Relaxed structures: P63/mmc Mg(10-11) on Pm-3m LaPd3(110)

8 cells of Mg(10-11) on 6 of LaPd3(110), with [10-1-2] along [1-10]; the film is strained by +0.3% and −0.1% in the plane and +0.0% along its normal. The learned potential PET-MAD placed the film on the substrate, for up to three pairs of terminations. DFT then relaxed up to 6 Å on each side of the interface, with the rest of the substrate held and the rest of the film rigid, and the same atoms of each slab alone.

The interface (La24Mg80Pd72), relaxed in r2SCAN+rVV10:
176
Lattice="0 11.8334 0 -12.5512 0 0 0 0 35.84" pbc="T T F"
La -12.546 0.014 6.951
La -8.363 0.014 6.951
La -4.179 0.014 6.951
La -12.546 5.93 6.951
La -8.363 5.93 6.951
La -4.179 5.93 6.951
Pd -12.55 2.962 7.176
Pd -8.366 2.962 7.176
Pd -4.182 2.962 7.176
Pd -12.55 8.879 7.176
Pd -8.366 8.879 7.176
Pd -4.182 8.879 7.176
Pd -10.457 1.433 8.378
Pd -6.273 1.433 8.378
Pd -2.089 1.433 8.378
Pd -10.455 4.492 8.379
Pd -6.271 4.492 8.379
Pd -2.088 4.492 8.379
Pd -10.457 7.349 8.378
Pd -6.273 7.349 8.378
Pd -2.089 7.349 8.378
Pd -10.455 10.409 8.379
Pd -6.271 10.409 8.379
Pd -2.088 10.409 8.379
Pd -12.547 0.005 9.857
Pd -8.364 0.005 9.857
Pd -4.18 0.005 9.857
Pd -12.547 5.921 9.857
Pd -8.364 5.921 9.857
Pd -4.18 5.921 9.857
La -8.37 2.961 9.973
La -4.186 2.961 9.973
La -0.003 2.961 9.973
La -8.37 8.878 9.973
La -4.186 8.878 9.973
La -0.003 8.878 9.973
Pd -10.459 1.474 11.41
Pd -6.275 1.474 11.41
Pd -2.091 1.474 11.41
Pd -10.461 4.446 11.406
Pd -6.277 4.446 11.406
Pd -2.093 4.446 11.406
Pd -10.459 7.391 11.41
Pd -6.275 7.391 11.41
Pd -2.091 7.391 11.41
Pd -10.461 10.363 11.406
Pd -6.277 10.363 11.406
Pd -2.093 10.363 11.406
La -8.369 0.011 12.88
Pd -8.367 2.976 12.922
Pd -4.185 2.96 12.874
Pd 0.001 2.961 12.878
La -8.368 5.901 12.936
La -4.179 5.925 12.872
La -0.005 5.925 12.872
Pd -8.368 8.87 12.861
Pd -4.185 8.889 12.911
Pd 0 8.888 12.909
La -12.543 11.827 12.886
La -4.192 11.825 12.887
Pd -10.443 1.504 14.335
Pd -6.294 1.502 14.335
Pd -6.246 7.399 14.347
Pd -2.093 7.437 14.331
Pd -2.089 1.462 14.354
Pd -2.091 4.45 14.36
Pd -10.454 4.453 14.389
Pd -6.281 4.454 14.392
Pd -10.49 7.396 14.35
Pd -10.465 10.364 14.386
Pd -6.272 10.365 14.388
Pd -2.093 10.365 14.372
La -8.37 8.794 15.715
La -4.166 2.929 15.774
La -0.015 2.938 15.791
Pd -4.156 5.923 15.813
Pd -0.031 5.926 15.817
Pd -8.369 11.825 15.813
La -4.173 8.923 15.917
La -0.014 8.919 15.912
Pd -12.536 11.831 15.883
Pd -4.198 11.827 15.893
La -8.366 3.016 15.954
Pd -8.366 5.86 16.1
Pd -10.409 1.333 17.176
Pd -6.328 1.332 17.18
Pd -2.099 7.238 17.165
Pd -10.52 7.31 17.235
Pd -6.209 7.301 17.223
Pd -2.093 1.455 17.315
Pd -10.689 4.478 17.301
Pd -6.02 4.452 17.312
Pd -2.086 10.57 17.293
Pd -2.108 4.452 17.391
Pd -10.217 10.318 17.39
Pd -6.541 10.312 17.393
Mg -8.378 0.133 18.586
Mg -3.988 6.004 18.563
Mg -0.232 5.993 18.557
Mg -4.754 11.732 18.609
Mg -12.014 11.751 18.594
Mg -8.396 8.766 18.976
Mg -3.701 2.905 19.066
Mg -0.546 2.908 19.09
Mg -9.85 5.924 19.241
Mg -6.994 5.901 19.173
Mg -9.996 2.809 19.297
Mg -6.788 2.797 19.301
Mg -5.333 8.737 19.276
Mg -11.462 8.751 19.265
Mg -2.12 8.793 19.264
Mg -2.109 0.154 19.512
Mg -2.125 4.758 21.163
Mg -9.941 10.64 21.226
Mg -6.845 10.635 21.231
Mg -11.584 4.629 21.416
Mg -5.218 4.64 21.395
Mg -8.395 4.59 21.517
Mg -3.735 10.506 21.485
Mg -0.496 10.504 21.485
Mg -11.604 1.467 21.674
Mg -8.394 1.488 21.733
Mg -5.184 1.469 21.675
Mg -3.716 7.402 21.709
Mg -0.521 7.398 21.703
Mg -9.94 7.469 21.819
Mg -6.86 7.454 21.796
Mg -2.12 1.642 21.929
Mg -9.965 3.364 23.828
Mg -6.827 3.364 23.828
Mg -3.689 3.364 23.828
Mg -0.551 3.364 23.828
Mg -11.534 9.281 23.828
Mg -8.396 9.281 23.828
Mg -5.258 9.281 23.828
Mg -2.12 9.281 23.828
Mg -9.965 0.196 24.231
Mg -6.827 0.196 24.231
Mg -3.689 0.196 24.231
Mg -0.551 0.196 24.231
Mg -11.534 6.113 24.231
Mg -8.396 6.113 24.231
Mg -5.258 6.113 24.231
Mg -2.12 6.113 24.231
Mg -11.533 2.051 26.237
Mg -8.395 2.051 26.237
Mg -5.257 2.051 26.237
Mg -2.119 2.051 26.237
Mg -9.964 7.968 26.237
Mg -6.826 7.968 26.237
Mg -3.688 7.968 26.237
Mg -0.55 7.968 26.237
Mg -9.961 4.804 26.657
Mg -6.823 4.804 26.657
Mg -3.685 4.804 26.657
Mg -0.547 4.804 26.657
Mg -11.53 10.721 26.657
Mg -8.392 10.721 26.657
Mg -5.254 10.721 26.657
Mg -2.116 10.721 26.657
Mg -9.961 0.745 28.694
Mg -6.823 0.745 28.694
Mg -3.685 0.745 28.694
Mg -0.548 0.745 28.694
Mg -11.53 6.662 28.694
Mg -8.392 6.662 28.694
Mg -5.254 6.662 28.694
Mg -2.116 6.662 28.694
Mg -11.53 3.465 29.037
Mg -8.392 3.465 29.037
Mg -5.254 3.465 29.037
Mg -2.116 3.465 29.037
Mg -9.961 9.382 29.037
Mg -6.823 9.382 29.037
Mg -3.685 9.382 29.037
Mg -0.547 9.382 29.037

The strained slab of P63/mmc Mg(10-11) alone (Mg80), relaxed in r2SCAN+rVV10:
80
Lattice="0 11.8334 0 -12.5512 0 0 0 0 23.04" pbc="T T F"
Mg -11.532 0.088 6.437
Mg -8.395 0.088 6.437
Mg -5.257 0.088 6.437
Mg -2.119 0.088 6.437
Mg -9.963 6.005 6.437
Mg -6.826 6.005 6.437
Mg -3.688 6.005 6.437
Mg -0.55 6.005 6.437
Mg -9.965 2.797 6.789
Mg -6.827 2.797 6.789
Mg -3.689 2.797 6.789
Mg -0.551 2.797 6.789
Mg -11.534 8.713 6.789
Mg -8.396 8.713 6.789
Mg -5.258 8.713 6.789
Mg -2.12 8.713 6.789
Mg -11.534 4.661 8.864
Mg -8.396 4.661 8.864
Mg -5.258 4.661 8.864
Mg -2.12 4.661 8.864
Mg -9.965 10.577 8.864
Mg -6.827 10.577 8.864
Mg -3.689 10.577 8.864
Mg -0.551 10.577 8.864
Mg -11.535 1.502 9.276
Mg -8.397 1.502 9.276
Mg -5.259 1.502 9.276
Mg -2.121 1.502 9.276
Mg -9.966 7.418 9.276
Mg -6.828 7.418 9.276
Mg -3.69 7.418 9.276
Mg -0.552 7.418 9.276
Mg -9.966 3.358 11.318
Mg -6.829 3.358 11.318
Mg -3.691 3.358 11.318
Mg -0.553 3.358 11.318
Mg -11.535 9.275 11.318
Mg -8.398 9.275 11.318
Mg -5.26 9.275 11.318
Mg -2.122 9.275 11.318
Mg -9.966 0.19 11.72
Mg -6.829 0.19 11.72
Mg -3.691 0.19 11.72
Mg -0.553 0.19 11.72
Mg -11.535 6.107 11.72
Mg -8.398 6.107 11.72
Mg -5.26 6.107 11.72
Mg -2.122 6.107 11.72
Mg -11.534 2.045 13.727
Mg -8.396 2.045 13.727
Mg -5.259 2.045 13.727
Mg -2.121 2.045 13.727
Mg -9.965 7.962 13.727
Mg -6.828 7.962 13.727
Mg -3.69 7.962 13.727
Mg -0.552 7.962 13.727
Mg -9.963 4.798 14.146
Mg -6.825 4.798 14.146
Mg -3.687 4.798 14.146
Mg -0.549 4.798 14.146
Mg -11.532 10.715 14.146
Mg -8.394 10.715 14.146
Mg -5.256 10.715 14.146
Mg -2.118 10.715 14.146
Mg -9.963 0.739 16.183
Mg -6.825 0.739 16.183
Mg -3.687 0.739 16.183
Mg -0.549 0.739 16.183
Mg -11.532 6.656 16.183
Mg -8.394 6.656 16.183
Mg -5.256 6.656 16.183
Mg -2.118 6.656 16.183
Mg -11.531 3.459 16.527
Mg -8.393 3.459 16.527
Mg -5.256 3.459 16.527
Mg -2.118 3.459 16.527
Mg -9.962 9.376 16.527
Mg -6.825 9.376 16.527
Mg -3.687 9.376 16.527
Mg -0.549 9.376 16.527

The interface (La24Mg80Pd72), relaxed in r2SCAN+rVV10:
176
Lattice="0 11.8334 0 -12.5512 0 0 0 0 35.84" pbc="T T F"
Pd -10.461 0.977 6.592
Pd -6.277 0.977 6.592
Pd -2.094 0.977 6.592
Pd -10.461 6.893 6.592
Pd -6.277 6.893 6.592
Pd -2.094 6.893 6.592
La -12.546 2.943 7.507
La -8.363 2.943 7.507
La -4.179 2.943 7.507
La -12.546 8.859 7.507
La -8.363 8.859 7.507
La -4.179 8.859 7.507
Pd -8.368 5.822 7.865
Pd -4.184 5.822 7.865
Pd 0 5.822 7.865
Pd -8.368 11.739 7.865
Pd -4.184 11.739 7.865
Pd 0 11.739 7.865
Pd -10.458 4.38 9.123
Pd -6.275 4.38 9.123
Pd -2.091 4.38 9.123
Pd -10.458 10.296 9.123
Pd -6.275 10.296 9.123
Pd -2.091 10.296 9.123
Pd -10.457 1.546 9.227
Pd -6.274 1.546 9.227
Pd -2.09 1.546 9.227
Pd -10.457 7.462 9.227
Pd -6.274 7.462 9.227
Pd -2.09 7.462 9.227
Pd -12.549 2.982 10.585
Pd -8.365 2.982 10.585
Pd -4.182 2.982 10.585
Pd -12.549 8.898 10.585
Pd -8.365 8.898 10.585
Pd -4.182 8.898 10.585
La -8.367 -0.001 10.671
La -4.183 -0.001 10.671
La 0 -0.001 10.671
La -8.367 5.916 10.671
La -4.183 5.916 10.671
La 0 5.916 10.671
Pd -10.459 1.479 12.116
Pd -6.276 1.479 12.116
Pd -2.092 1.479 12.116
Pd -10.459 4.438 12.116
Pd -6.276 4.438 12.116
Pd -2.092 4.438 12.116
Pd -10.459 7.396 12.116
Pd -6.276 7.396 12.116
Pd -2.092 7.396 12.116
Pd -10.459 10.354 12.116
Pd -6.276 10.354 12.116
Pd -2.092 10.354 12.116
Pd -8.324 0.04 13.597
Pd -4.178 0.003 13.616
La -0.003 2.946 13.59
La -8.4 2.969 13.635
La -4.125 2.967 13.576
Pd -8.379 5.907 13.626
Pd -4.203 5.921 13.63
Pd -0.04 5.943 13.604
La -12.525 8.871 13.632
La -8.353 8.88 13.591
La -4.241 8.858 13.563
Pd -12.529 11.796 13.615
Pd -6.292 4.521 14.94
Pd -2.125 10.363 14.932
Pd -10.511 1.411 15.049
Pd -2.046 1.37 15.044
Pd -6.097 1.551 15.046
Pd -2.094 4.496 15.044
Pd -10.411 7.336 14.987
Pd -2.231 7.421 15.048
Pd -6.241 10.411 15.03
Pd -10.565 4.496 15.054
Pd -10.344 10.419 15.053
Pd -6.345 7.368 15.152
La -8.117 0.342 16.493
La -0.15 6.253 16.539
Pd -0.074 2.686 16.591
La -8.442 5.818 16.614
La -4.301 5.764 16.617
La -0.007 11.582 16.575
La -4.04 11.703 16.621
Pd -3.796 2.776 16.723
Pd -4.376 8.722 16.682
Pd -8.438 8.777 16.654
Pd -9.136 2.948 16.913
Pd -11.442 8.768 17.062
Pd -6.446 3.237 17.32
Pd -1.7 9.086 17.311
Pd -1.863 4.37 17.821
Pd -6.397 10.259 17.79
Pd -11.09 4.458 17.895
Pd -9.902 10.748 17.947
Mg -10.937 1.891 18.72
Mg -6.47 7.912 18.734
Mg -1.745 1.997 18.785
Mg -9.702 8.176 19.047
Mg -3.337 8.115 19.144
Mg -4.886 2.226 19.18
Mg -7.967 2.355 19.344
Mg -0.236 8.233 19.378
Mg -6.426 4.916 19.551
Mg -1.871 10.798 19.574
Mg -0.218 4.858 19.839
Mg -8.05 10.86 19.802
Mg -3.301 4.92 19.873
Mg -9.612 4.976 19.877
Mg -4.986 10.819 19.87
Mg -11.322 10.878 19.989
Mg -8.037 6.885 21.623
Mg -4.937 6.858 21.642
Mg -3.35 0.932 21.652
Mg -9.619 0.989 21.727
Mg -0.26 0.997 21.655
Mg -6.494 0.962 21.768
Mg -11.208 6.888 21.75
Mg -1.785 6.87 21.766
Mg -4.952 3.677 22.132
Mg -3.353 9.579 22.133
Mg -11.188 3.639 22.175
Mg -1.799 3.634 22.198
Mg -8.036 3.725 22.178
Mg -9.642 9.558 22.175
Mg -6.511 9.552 22.181
Mg -0.275 9.619 22.22
Mg -9.64 5.567 24.18
Mg -6.502 5.567 24.18
Mg -3.365 5.567 24.18
Mg -0.227 5.567 24.18
Mg -11.209 11.484 24.18
Mg -8.071 11.484 24.18
Mg -4.934 11.484 24.18
Mg -1.796 11.484 24.18
Mg -9.64 2.399 24.582
Mg -6.502 2.399 24.582
Mg -3.365 2.399 24.582
Mg -0.227 2.399 24.582
Mg -11.209 8.316 24.582
Mg -8.071 8.316 24.582
Mg -4.934 8.316 24.582
Mg -1.796 8.316 24.582
Mg -11.208 4.254 26.588
Mg -8.07 4.254 26.588
Mg -4.932 4.254 26.588
Mg -1.795 4.254 26.588
Mg -9.639 10.171 26.588
Mg -6.501 10.171 26.588
Mg -3.364 10.171 26.588
Mg -0.226 10.171 26.588
Mg -11.205 1.09 27.008
Mg -8.068 1.09 27.008
Mg -4.93 1.09 27.008
Mg -1.792 1.09 27.008
Mg -9.636 7.007 27.008
Mg -6.499 7.007 27.008
Mg -3.361 7.007 27.008
Mg -0.223 7.007 27.008
Mg -9.637 2.948 29.045
Mg -6.499 2.948 29.045
Mg -3.361 2.948 29.045
Mg -0.223 2.948 29.045
Mg -11.206 8.865 29.045
Mg -8.068 8.865 29.045
Mg -4.93 8.865 29.045
Mg -1.792 8.865 29.045
Mg -11.205 5.668 29.388
Mg -8.067 5.668 29.388
Mg -4.929 5.668 29.388
Mg -1.792 5.668 29.388
Mg -9.636 11.585 29.388
Mg -6.498 11.585 29.388
Mg -3.361 11.585 29.388
Mg -0.223 11.585 29.388

The interface (La24Mg80Pd72), relaxed in r2SCAN+rVV10:
176
Lattice="0 11.8334 0 -12.5512 0 0 0 0 35.84" pbc="T T F"
Pd -10.456 1.39 6.768
Pd -6.272 1.39 6.768
Pd -2.088 1.39 6.768
Pd -10.457 4.548 6.77
Pd -6.273 4.548 6.77
Pd -2.089 4.548 6.77
Pd -10.456 7.307 6.768
Pd -6.272 7.307 6.768
Pd -2.088 7.307 6.768
Pd -10.457 10.465 6.77
Pd -6.273 10.465 6.77
Pd -2.089 10.465 6.77
La -8.367 2.969 7.821
La -4.183 2.969 7.821
La 0.001 2.969 7.821
La -8.367 8.885 7.821
La -4.183 8.885 7.821
La 0.001 8.885 7.821
Pd -12.548 0.011 8.012
Pd -8.364 0.011 8.012
Pd -4.18 0.011 8.012
Pd -12.548 5.928 8.012
Pd -8.364 5.928 8.012
Pd -4.18 5.928 8.012
Pd -10.458 1.533 9.525
Pd -6.274 1.533 9.525
Pd -2.09 1.533 9.525
Pd -10.458 4.392 9.525
Pd -6.274 4.392 9.525
Pd -2.09 4.392 9.525
Pd -10.458 7.45 9.525
Pd -6.274 7.45 9.525
Pd -2.09 7.45 9.525
Pd -10.458 10.309 9.525
Pd -6.274 10.309 9.525
Pd -2.09 10.309 9.525
La -8.368 0.003 10.885
La -4.184 0.003 10.885
La 0 0.003 10.885
Pd -12.549 2.963 10.937
Pd -8.365 2.963 10.937
Pd -4.181 2.963 10.937
La -8.368 5.919 10.885
La -4.184 5.919 10.885
La 0 5.919 10.885
Pd -12.549 8.879 10.937
Pd -8.365 8.879 10.937
Pd -4.181 8.879 10.937
Pd -10.464 1.51 12.376
Pd -6.271 1.486 12.42
Pd -10.466 4.407 12.363
Pd -6.262 4.441 12.421
Pd -6.275 7.404 12.401
Pd -2.088 7.42 12.368
Pd -2.085 10.332 12.361
Pd -6.284 10.361 12.405
Pd -2.099 1.46 12.476
Pd -2.099 4.455 12.469
Pd -10.455 7.381 12.456
Pd -10.456 10.371 12.451
Pd -12.534 0.005 13.819
Pd -12.549 5.917 13.816
Pd -8.34 0.01 13.898
Pd -4.252 0.022 13.888
La -8.33 2.965 13.884
La -4.16 2.962 13.915
La -0.065 2.961 13.936
Pd -8.31 5.928 13.875
Pd -4.223 5.91 13.898
La -12.518 8.879 13.911
La -8.392 8.885 13.886
La -4.196 8.884 13.87
Pd -10.445 1.301 15.146
Pd -10.429 4.654 15.111
Pd -2.11 7.163 15.128
Pd -2.123 10.619 15.105
Pd -6.321 7.365 15.277
Pd -6.371 10.413 15.29
Pd -6.223 1.447 15.357
Pd -6.169 4.492 15.355
Pd -10.376 7.427 15.491
Pd -10.376 10.329 15.498
Pd -2.205 1.522 15.603
Pd -2.207 4.395 15.601
La -12.531 5.905 16.665
La -12.535 11.806 16.671
La -8.255 5.76 16.808
La -4.317 11.577 16.841
La -8.348 0.223 16.886
La -4.237 6.248 16.894
Mg -10.354 3.016 17.117
Mg -2.027 8.919 17.052
Pd -4.221 2.929 17.27
Pd -8.562 8.861 17.313
Pd -7.208 2.991 17.41
Pd -5.638 8.897 17.436
Pd -0.567 2.93 17.499
Pd -11.839 8.849 17.513
Mg -2.306 1.465 18.953
Mg -2.354 4.345 19.011
Mg -10.253 7.35 19.07
Mg -5.945 1.496 19.234
Mg -5.68 4.326 19.248
Mg -10.242 10.257 19.176
Mg -6.726 7.387 19.309
Mg -6.965 10.222 19.348
Mg -11.441 1.428 19.418
Mg -1.115 7.332 19.408
Mg -3.955 9.18 19.499
Mg -0.81 10.241 19.538
Mg -8.664 3.46 19.595
Mg -11.797 4.335 19.557
Mg -3.946 6.014 21.232
Mg -8.67 0.079 21.337
Mg -3.95 2.744 21.639
Mg -2.472 11.695 21.597
Mg -7.096 5.697 21.676
Mg -10.155 5.766 21.65
Mg -8.664 8.634 21.722
Mg -5.505 11.646 21.656
Mg -0.86 2.575 21.786
Mg -0.835 5.695 21.763
Mg -11.763 8.493 21.803
Mg -11.804 11.619 21.767
Mg -7.025 2.617 22.026
Mg -10.294 2.65 22.018
Mg -5.578 8.541 22.025
Mg -2.324 8.572 21.997
Mg -11.8 4.461 24.016
Mg -8.662 4.461 24.016
Mg -5.524 4.461 24.016
Mg -2.386 4.461 24.016
Mg -10.231 10.378 24.016
Mg -7.093 10.378 24.016
Mg -3.955 10.378 24.016
Mg -0.818 10.378 24.016
Mg -11.8 1.293 24.418
Mg -8.662 1.293 24.418
Mg -5.524 1.293 24.418
Mg -2.386 1.293 24.418
Mg -10.231 7.21 24.418
Mg -7.093 7.21 24.418
Mg -3.955 7.21 24.418
Mg -0.818 7.21 24.418
Mg -10.23 3.148 26.424
Mg -7.092 3.148 26.424
Mg -3.954 3.148 26.424
Mg -0.816 3.148 26.424
Mg -11.799 9.065 26.424
Mg -8.661 9.065 26.424
Mg -5.523 9.065 26.424
Mg -2.385 9.065 26.424
Mg -11.796 5.901 26.844
Mg -8.658 5.901 26.844
Mg -5.521 5.901 26.844
Mg -2.383 5.901 26.844
Mg -10.227 11.818 26.844
Mg -7.089 11.818 26.844
Mg -3.952 11.818 26.844
Mg -0.814 11.818 26.844
Mg -11.796 1.842 28.881
Mg -8.658 1.842 28.881
Mg -5.521 1.842 28.881
Mg -2.383 1.842 28.881
Mg -10.227 7.759 28.881
Mg -7.09 7.759 28.881
Mg -3.952 7.759 28.881
Mg -0.814 7.759 28.881
Mg -10.227 4.562 29.225
Mg -7.089 4.562 29.225
Mg -3.951 4.562 29.225
Mg -0.814 4.562 29.225
Mg -11.796 10.479 29.225
Mg -8.658 10.479 29.225
Mg -5.52 10.479 29.225
Mg -2.382 10.479 29.225
